Relaxed crystal structures

VRu4Be3 (Im-3m), relaxed in LDA:
{"group": "Im-3m", "cell": {"a": 5.604}, "sites": [["V", "2a", 0, 0, 0], ["Be", "6b", 0, 0.5, 0.5], ["Ru", "8c", 0.25, 0.25, 0.25]]}

Sc2RuBe2 (P4/mbm), relaxed in LDA:
{"group": "P4/mbm", "cell": {"a": 6.261, "c": 3.574}, "sites": [["Sc", "4h", 0.1861, 0.6861, 0.5], ["Ru", "2a", 0, 0, 0], ["Be", "4g", 0.3827, 0.8827, 0]]}

YRu3Be2 (P6/mmm), relaxed in LDA:
{"group": "P6/mmm", "cell": {"a": 5.183, "c": 3.562}, "sites": [["Y", "1a", 0, 0, 0], ["Be", "2c", "1/3", "2/3", 0], ["Ru", "3g", 0.5, 0, 0.5]]}

Ru2Be (Fddd), relaxed in LDA:
{"group": "Fddd", "origin": 2, "cell": {"a": 4.513, "b": 7.715, "c": 15.319}, "sites": [["Be", "16g", 0.125, 0.125, 0.5018], ["Ru", "16g", 0.125, 0.125, 0.0432], ["Ru", "16f", 0.125, 0.4493, 0.125]]}

Ru5Be3 (I4/mcm), relaxed in LDA:
{"group": "I4/mcm", "cell": {"a": 5.852, "c": 10.291}, "sites": [["Ru", "4c", 0, 0, 0], ["Ru", "16l", 0.1583, 0.6583, 0.1466], ["Be", "4a", 0, 0, 0.25], ["Be", "8h", 0.3655, 0.8655, 0]]}
